Relaxed surfaces of MgPd (Pm-3m)

Miller indices refer to the conventional cell with roughly a = 3.1 Å. A slab's termination, or an adsorbate's site, needn't be the most stable one. Unless it was free, the lattice is the bulk crystal's, which may come from another functional.

A (110) slab with H added as an adsorbate (HMg16Pd16), relaxed in RPBE with the first 16 atoms held:
33
Lattice="6.4466 4.5585 0 -6.4466 4.5585 0 0 0 21.1577" pbc="T T F"
Mg 0 0 5.832
Mg -3.223 4.558 5.832
Mg 0 4.558 5.832
Mg 3.223 4.558 5.832
Pd -1.612 2.279 6.067
Pd 1.612 2.279 6.067
Pd -1.612 6.838 6.067
Pd 1.612 6.838 6.067
Pd -4.835 4.558 8.147
Pd -1.612 4.558 8.147
Pd 1.612 4.558 8.147
Pd 4.835 4.558 8.147
Mg -3.223 2.279 8.239
Mg 0 2.279 8.239
Mg 3.223 2.279 8.239
Mg 0 6.838 8.239
Mg 0 0 10.429
Mg -3.205 4.558 10.432
Mg 0 4.558 10.413
Mg 3.205 4.558 10.432
Pd -1.609 2.276 10.509
Pd 1.609 2.276 10.509
Pd -1.609 6.841 10.509
Pd 1.609 6.841 10.509
Pd -4.814 4.558 12.589
Pd 4.814 4.558 12.589
Pd -1.529 4.558 12.663
Pd 1.529 4.558 12.663
Mg 0 2.238 12.847
Mg -3.223 2.279 12.822
Mg 3.223 2.279 12.822
Mg 0 6.879 12.847
H 0 4.558 13.642

A (110) slab with H added as an adsorbate (HMg16Pd16), relaxed in RPBE with the first 16 atoms held:
33
Lattice="6.4466 4.5585 0 -6.4466 4.5585 0 0 0 21.1577" pbc="T T F"
Mg 0 0 5.832
Mg -3.223 4.558 5.832
Mg 0 4.558 5.832
Mg 3.223 4.558 5.832
Pd -1.612 2.279 6.067
Pd 1.612 2.279 6.067
Pd -1.612 6.838 6.067
Pd 1.612 6.838 6.067
Pd -4.835 4.558 8.147
Pd -1.612 4.558 8.147
Pd 1.612 4.558 8.147
Pd 4.835 4.558 8.147
Mg -3.223 2.279 8.239
Mg 0 2.279 8.239
Mg 3.223 2.279 8.239
Mg 0 6.838 8.239
Mg -3.211 4.537 10.415
Mg -0.012 4.537 10.415
Mg 3.211 4.53 10.423
Mg 0.012 9.088 10.423
Pd 1.588 2.235 10.538
Pd -1.612 2.257 10.48
Pd 1.635 6.793 10.538
Pd -1.612 6.857 10.544
Pd -4.777 4.435 12.586
Pd 1.554 4.435 12.586
Pd 4.835 4.411 12.626
Pd -1.612 4.474 12.588
Mg -3.24 6.733 12.84
Mg 0.017 6.733 12.84
Mg -0.038 2.144 12.864
Mg 3.261 6.703 12.864
H 4.835 5.569 13.879

A (110) slab with CO added as an adsorbate (CMg16OPd16), relaxed in RPBE with the first 16 atoms held:
34
Lattice="6.4466 4.5585 0 -6.4466 4.5585 0 0 0 21.1577" pbc="T T F"
Mg 0 0 5.832
Mg -3.223 4.558 5.832
Mg 0 4.558 5.832
Mg 3.223 4.558 5.832
Pd -1.612 2.279 6.067
Pd 1.612 2.279 6.067
Pd -1.612 6.838 6.067
Pd 1.612 6.838 6.067
Pd -4.835 4.558 8.147
Pd -1.612 4.558 8.147
Pd 1.612 4.558 8.147
Pd 4.835 4.558 8.147
Mg -3.223 2.279 8.239
Mg 0 2.279 8.239
Mg 3.223 2.279 8.239
Mg 0 6.838 8.239
Mg -3.213 4.559 10.411
Mg -0.01 4.559 10.411
Mg 3.226 4.559 10.427
Mg 6.444 4.559 10.427
Pd -1.612 2.243 10.54
Pd 1.612 2.279 10.515
Pd 1.612 6.838 10.515
Pd -1.612 6.875 10.54
Pd -4.813 4.558 12.578
Pd -1.612 4.558 12.589
Pd 1.59 4.558 12.578
Mg -3.236 2.308 12.812
Mg 0.013 2.308 12.812
Pd 4.835 4.558 12.808
Mg -3.237 6.809 12.812
Mg 0.013 6.809 12.812
C 4.835 4.561 14.739
O 4.835 4.56 15.9

A (110) slab with CO added as an adsorbate (CMg16OPd16), relaxed in RPBE with the first 16 atoms held:
34
Lattice="6.4466 4.5585 0 -6.4466 4.5585 0 0 0 21.1577" pbc="T T F"
Mg 0 0 5.832
Mg -3.223 4.558 5.832
Mg 0 4.558 5.832
Mg 3.223 4.558 5.832
Pd -1.612 2.279 6.067
Pd 1.612 2.279 6.067
Pd -1.612 6.838 6.067
Pd 1.612 6.838 6.067
Pd -4.835 4.558 8.147
Pd -1.612 4.558 8.147
Pd 1.612 4.558 8.147
Pd 4.835 4.558 8.147
Mg -3.223 2.279 8.239
Mg 0 2.279 8.239
Mg 3.223 2.279 8.239
Mg 0 6.838 8.239
Mg -6.427 4.558 10.426
Mg -3.223 4.558 10.403
Mg -0.02 4.558 10.426
Mg 3.223 4.558 10.441
Pd -1.614 2.292 10.518
Pd 1.614 2.267 10.518
Pd -1.614 6.825 10.518
Pd 1.614 6.85 10.518
Pd 1.517 4.558 12.593
Pd 4.93 4.558 12.593
Pd -4.679 4.558 12.738
Pd -1.768 4.558 12.738
Mg 0 2.279 12.834
Mg 3.223 2.438 12.796
Mg 3.223 6.679 12.796
Mg 0 6.838 12.834
C -3.223 4.558 14.234
O -3.223 4.558 15.417
